Relaxed structures: P63/mmc MoSe2(0001) on C2/c Ta2O5(100)

6 cells of MoSe2(0001) on 2 of Ta2O5(100), with [1-100] along [001]; the film is strained by −2.6% and −3.9% in the plane and +1.9% along its normal. The learned potential PET-MAD placed the film on the substrate, for up to three pairs of terminations. DFT then relaxed up to 6 Å on each side of the interface, with the rest of the substrate held and the rest of the film rigid, and the same atoms of each slab alone.

The strained slab of P63/mmc MoSe2(0001) alone (24 Mo and 48 Se atoms), relaxed in r2SCAN+rVV10:
72
Lattice="0 5.5109 0 -9.6756 0 0 0 0 38.4" pbc="T T F"
Se -7.781 1.377 7.461
Se -4.556 1.377 7.461
Se -1.331 1.377 7.461
Se -9.394 4.132 7.461
Se -6.169 4.132 7.461
Se -2.943 4.132 7.461
Mo -9.394 0.463 9.153
Mo -6.168 0.463 9.153
Mo -2.943 0.463 9.153
Mo -7.781 3.219 9.153
Mo -4.556 3.218 9.153
Mo -1.331 3.219 9.153
Se -7.781 1.377 10.844
Se -4.556 1.377 10.845
Se -1.331 1.377 10.844
Se -9.394 4.132 10.845
Se -6.168 4.132 10.845
Se -2.943 4.132 10.845
Se -9.394 2.274 14.123
Se -6.169 2.274 14.123
Se -2.943 2.274 14.123
Se -7.781 5.03 14.123
Se -4.556 5.03 14.123
Se -1.331 5.03 14.123
Mo -9.394 0.433 15.817
Mo -6.169 0.433 15.817
Mo -2.943 0.433 15.817
Mo -7.781 3.188 15.817
Mo -4.556 3.188 15.817
Mo -1.331 3.188 15.817
Se -9.393 2.274 17.511
Se -6.168 2.274 17.511
Se -2.943 2.274 17.511
Se -7.781 5.03 17.511
Se -4.556 5.03 17.511
Se -1.33 5.03 17.511
Se -9.394 0.439 20.81
Se -6.168 0.439 20.81
Se -2.943 0.439 20.81
Se -7.781 3.195 20.81
Se -4.556 3.195 20.81
Se -1.331 3.195 20.81
Mo -9.394 2.281 22.504
Mo -6.169 2.281 22.504
Mo -2.943 2.281 22.504
Mo -7.781 5.037 22.504
Mo -4.556 5.037 22.504
Mo -1.331 5.037 22.504
Se -9.393 0.44 24.198
Se -6.168 0.44 24.198
Se -2.943 0.44 24.198
Se -7.781 3.195 24.198
Se -4.556 3.195 24.198
Se -1.33 3.195 24.198
Se -9.393 2.261 27.497
Se -6.168 2.261 27.497
Se -2.943 2.261 27.497
Se -7.781 5.017 27.497
Se -4.555 5.017 27.497
Se -1.33 5.017 27.497
Mo -9.393 0.419 29.182
Mo -6.168 0.419 29.182
Mo -2.943 0.419 29.182
Mo -7.781 3.175 29.182
Mo -4.556 3.175 29.182
Mo -1.33 3.175 29.182
Se -9.391 2.262 30.874
Se -6.166 2.262 30.874
Se -2.941 2.262 30.874
Se -7.779 5.017 30.874
Se -4.553 5.017 30.874
Se -1.328 5.017 30.874
